Relaxed structures: I4/mmm Ba3In2O6(001) on P63/mmc LaSeF(10-14)

4 cells of Ba3In2O6(001) on 1 of LaSeF(10-14), with [010] along [1-210]; the film is strained by +0.3% and −0.3% in the plane and +0.1% along its normal. The learned potential PET-MAD placed the film on the substrate, for up to three pairs of terminations. DFT then relaxed up to 6 Å on each side of the interface, with the rest of the substrate held and the rest of the film rigid, and the same atoms of each slab alone.

The interface (36 Ba, 22 F, 24 In, 22 La, 72 O and 22 Se atoms), relaxed in r2SCAN+rVV10:
198
Lattice="4.2054 0 0 0 16.7137 0 0 0 67.2" pbc="T T F"
F 2.105 4.734 7.625
La 0.001 4.572 8.695
F 4.204 6.857 9.14
Se 4.199 1.683 9.192
Se 0.004 10.049 9.312
La 4.202 15.26 10.1
F 2.098 16.322 10.132
La 2.109 8.207 10.162
Se 2.103 4.905 10.905
Se 2.101 13.297 10.893
La 2.102 1.845 11.433
F 2.11 10.097 11.656
F 0.001 2.86 12.136
La 0.007 11.12 12.055
Se 0.001 7.976 12.673
Se 4.199 16.455 12.717
La 0 4.961 13.332
F 0.001 13.331 13.276
F 2.103 5.97 13.908
La 2.103 14.327 13.908
Se 2.103 2.85 14.503
Se 2.103 11.207 14.503
La 2.103 8.086 15.098
F 2.103 16.443 15.098
La 0 0.788 15.694
F 0 9.145 15.694
Se 0 6.024 16.289
Se 0 14.381 16.289
F 0 2.904 16.884
La 0 11.261 16.884
La 2.103 3.962 17.479
F 2.103 12.319 17.479
Se 2.103 0.842 18.074
Se 2.103 9.199 18.074
F 2.103 6.078 18.669
La 2.103 14.435 18.669
La 0 7.136 19.264
F 0 15.493 19.264
Se 0 4.016 19.859
Se 0 12.373 19.859
La 0 0.896 20.454
F 0 9.253 20.454
F 2.103 1.954 21.049
La 2.103 10.311 21.049
Se 2.103 7.191 21.645
Se 2.103 15.547 21.645
F 2.105 12.434 22.19
La 2.103 4.098 22.28
La 0 13.516 22.728
F 0.001 5.105 22.977
Se 0.01 10.389 23.392
Se 4.2 2.026 23.475
F 4.201 15.647 23.966
La 0.018 7.205 24.216
F 2.125 8.274 24.585
La 2.095 16.687 24.586
Se 2.098 13.64 25.009
Se 2.098 5.1 25.575
La 2.116 10.427 25.703
F 2.086 1.968 26.134
F 0.003 11.512 26.382
La 4.187 3.014 26.522
Se 0.05 8.546 26.918
Se 4.188 16.614 26.966
La 4.192 13.685 27.229
F 2.093 12.493 27.725
O 4.161 3.003 28.826
O 4.168 14.31 29.436
Ba 2.048 4.762 29.496
Ba 2.242 8.504 29.485
O 4.131 6.428 29.593
Ba 2.07 16.657 29.591
O 4.119 10.585 29.77
Ba 2.059 12.349 30.213
In 4.164 2.374 30.927
O 2.061 2.152 31.096
O 4.166 0.175 31.495
In 4.166 14.703 31.506
In 4.169 6.348 31.627
In 4.17 10.416 31.794
O 2.063 14.82 31.894
O 4.166 4.175 32
O 2.062 6.261 31.985
O 4.163 12.664 32.115
O 4.149 8.376 32.175
O 2.061 10.535 32.188
Ba 2.059 0.162 33.624
Ba 2.062 4.231 33.681
Ba 2.055 8.379 33.791
Ba 2.061 12.637 33.837
O 4.161 0.08 35.534
O 4.161 4.259 35.534
O 4.161 8.437 35.534
O 4.161 12.615 35.534
O 2.058 2.169 35.555
O 2.058 6.348 35.555
O 2.058 10.526 35.555
O 2.058 14.705 35.555
In 4.161 2.169 35.94
In 4.161 6.348 35.94
In 4.161 10.526 35.94
In 4.161 14.705 35.94
Ba 2.058 0.08 37.686
Ba 2.058 4.259 37.686
Ba 2.058 8.437 37.686
Ba 2.058 12.615 37.686
O 4.161 2.169 38.023
O 4.161 6.348 38.023
O 4.161 10.526 38.023
O 4.161 14.705 38.023
O 2.058 0.08 40.234
O 2.058 4.259 40.234
O 2.058 8.437 40.234
O 2.058 12.615 40.234
Ba 4.161 2.169 40.572
Ba 4.161 6.348 40.572
Ba 4.161 10.526 40.572
Ba 4.161 14.705 40.572
In 2.058 0.08 42.318
In 2.058 4.259 42.318
In 2.058 8.437 42.318
In 2.058 12.615 42.318
O 4.161 0.08 42.703
O 2.059 2.169 42.723
O 4.161 4.259 42.703
O 2.059 6.348 42.723
O 4.161 8.437 42.703
O 2.059 10.526 42.723
O 4.161 12.616 42.703
O 2.059 14.705 42.723
Ba 4.161 2.169 44.521
Ba 4.161 6.348 44.521
Ba 4.161 10.526 44.521
Ba 4.161 14.705 44.521
O 4.161 0.08 46.34
O 2.059 2.169 46.319
O 4.161 4.259 46.34
O 2.059 6.348 46.319
O 4.161 8.437 46.34
O 2.059 10.526 46.319
O 4.161 12.615 46.34
O 2.059 14.705 46.319
In 2.058 0.08 46.725
In 2.058 4.259 46.725
In 2.058 8.437 46.725
In 2.058 12.615 46.725
Ba 4.161 2.169 48.471
Ba 4.161 6.348 48.471
Ba 4.161 10.526 48.471
Ba 4.161 14.705 48.471
O 2.059 0.08 48.808
O 2.059 4.259 48.808
O 2.059 8.437 48.808
O 2.059 12.616 48.808
O 4.161 2.169 51.02
O 4.161 6.348 51.02
O 4.161 10.526 51.02
O 4.161 14.705 51.02
Ba 2.058 0.08 51.357
Ba 2.058 4.259 51.357
Ba 2.058 8.437 51.357
Ba 2.058 12.615 51.357
In 4.161 2.169 53.102
In 4.161 6.348 53.102
In 4.161 10.526 53.102
In 4.161 14.705 53.102
O 4.161 0.08 53.508
O 2.058 2.169 53.488
O 4.161 4.259 53.508
O 2.058 6.348 53.488
O 4.161 8.437 53.508
O 2.058 10.526 53.488
O 4.161 12.615 53.508
O 2.058 14.705 53.488
Ba 2.058 0.079 55.312
Ba 2.058 4.257 55.312
Ba 2.058 8.436 55.312
Ba 2.058 12.614 55.312
O 4.161 0.081 57.106
O 2.058 2.169 57.137
O 4.161 4.259 57.106
O 2.058 6.347 57.137
O 4.161 8.438 57.106
O 2.058 10.526 57.137
O 4.161 12.616 57.106
O 2.058 14.704 57.137
In 4.161 2.171 57.521
In 4.161 6.349 57.521
In 4.161 10.527 57.521
In 4.161 14.706 57.521
Ba 2.06 0.077 59.26
Ba 2.06 4.256 59.26
Ba 2.06 8.434 59.26
Ba 2.06 12.613 59.26
O 4.157 2.175 59.581
O 4.157 6.353 59.581
O 4.157 10.531 59.581
O 4.157 14.71 59.581

The strained slab of I4/mmm Ba3In2O6(001) alone (36 Ba, 24 In and 72 O atoms), relaxed in r2SCAN+rVV10:
132
Lattice="4.2054 0 0 0 16.7137 0 0 0 43.2" pbc="T T F"
O 4.136 2.247 6.559
O 4.138 6.426 6.558
O 4.136 10.601 6.558
O 4.134 14.783 6.558
Ba 2.073 4.171 6.879
Ba 2.076 8.351 6.877
Ba 2.074 12.529 6.879
Ba 2.075 16.707 6.879
In 4.163 2.139 8.611
In 4.163 6.317 8.609
In 4.164 10.495 8.61
In 4.163 14.674 8.61
O 4.16 0.057 9.026
O 2.058 2.147 8.988
O 4.161 4.237 9.027
O 2.059 6.325 8.987
O 4.16 8.415 9.027
O 2.059 10.504 8.987
O 4.161 12.593 9.024
O 2.058 14.682 8.987
Ba 2.058 0.058 10.82
Ba 2.058 4.237 10.819
Ba 2.058 8.414 10.819
Ba 2.058 12.592 10.819
O 4.16 0.057 12.613
O 2.058 2.147 12.633
O 4.16 4.236 12.613
O 2.058 6.325 12.633
O 4.16 8.414 12.613
O 2.058 10.503 12.633
O 4.16 12.593 12.613
O 2.058 14.682 12.633
In 4.16 2.147 13.019
In 4.16 6.325 13.019
In 4.16 10.503 13.019
In 4.16 14.682 13.019
Ba 2.058 0.057 14.764
Ba 2.058 4.236 14.764
Ba 2.058 8.414 14.764
Ba 2.058 12.593 14.764
O 4.16 2.147 15.102
O 4.16 6.325 15.102
O 4.16 10.503 15.102
O 4.16 14.682 15.102
O 2.058 0.057 17.313
O 2.058 4.236 17.313
O 2.058 8.414 17.313
O 2.058 12.593 17.313
Ba 4.16 2.147 17.65
Ba 4.16 6.325 17.65
Ba 4.16 10.503 17.65
Ba 4.16 14.682 17.65
In 2.058 0.057 19.396
In 2.058 4.236 19.396
In 2.058 8.414 19.396
In 2.058 12.593 19.396
O 4.16 0.057 19.782
O 2.058 2.147 19.802
O 4.16 4.236 19.782
O 2.058 6.325 19.802
O 4.16 8.414 19.782
O 2.058 10.503 19.802
O 4.16 12.593 19.782
O 2.058 14.682 19.802
Ba 4.16 2.147 21.6
Ba 4.16 6.325 21.6
Ba 4.16 10.503 21.6
Ba 4.16 14.682 21.6
O 4.16 0.057 23.418
O 2.058 2.147 23.398
O 4.16 4.236 23.418
O 2.058 6.325 23.398
O 4.16 8.414 23.418
O 2.058 10.503 23.398
O 4.16 12.593 23.418
O 2.058 14.682 23.398
In 2.058 0.057 23.804
In 2.058 4.236 23.804
In 2.058 8.414 23.804
In 2.058 12.593 23.804
Ba 4.16 2.147 25.549
Ba 4.16 6.325 25.549
Ba 4.16 10.503 25.549
Ba 4.16 14.682 25.549
O 2.058 0.057 25.887
O 2.058 4.236 25.887
O 2.058 8.414 25.887
O 2.058 12.593 25.887
O 4.16 2.147 28.098
O 4.16 6.325 28.098
O 4.16 10.503 28.098
O 4.16 14.682 28.098
Ba 2.058 0.057 28.435
Ba 2.058 4.236 28.435
Ba 2.058 8.414 28.435
Ba 2.058 12.593 28.435
In 4.16 2.147 30.181
In 4.16 6.325 30.181
In 4.16 10.503 30.181
In 4.16 14.682 30.181
O 4.16 0.057 30.587
O 2.058 2.147 30.567
O 4.16 4.236 30.587
O 2.058 6.325 30.567
O 4.16 8.414 30.587
O 2.058 10.503 30.567
O 4.16 12.593 30.587
O 2.058 14.682 30.567
Ba 2.057 0.056 32.39
Ba 2.057 4.234 32.39
Ba 2.057 8.413 32.39
Ba 2.057 12.591 32.39
O 4.16 0.058 34.185
O 2.057 2.146 34.216
O 4.16 4.236 34.185
O 2.057 6.324 34.216
O 4.16 8.415 34.185
O 2.057 10.503 34.216
O 4.16 12.593 34.185
O 2.057 14.681 34.216
In 4.16 2.148 34.6
In 4.16 6.326 34.6
In 4.16 10.505 34.6
In 4.16 14.683 34.6
Ba 2.059 0.055 36.339
Ba 2.059 4.233 36.339
Ba 2.059 8.412 36.339
Ba 2.059 12.59 36.339
O 4.156 2.152 36.659
O 4.156 6.33 36.659
O 4.156 10.508 36.659
O 4.156 14.687 36.659
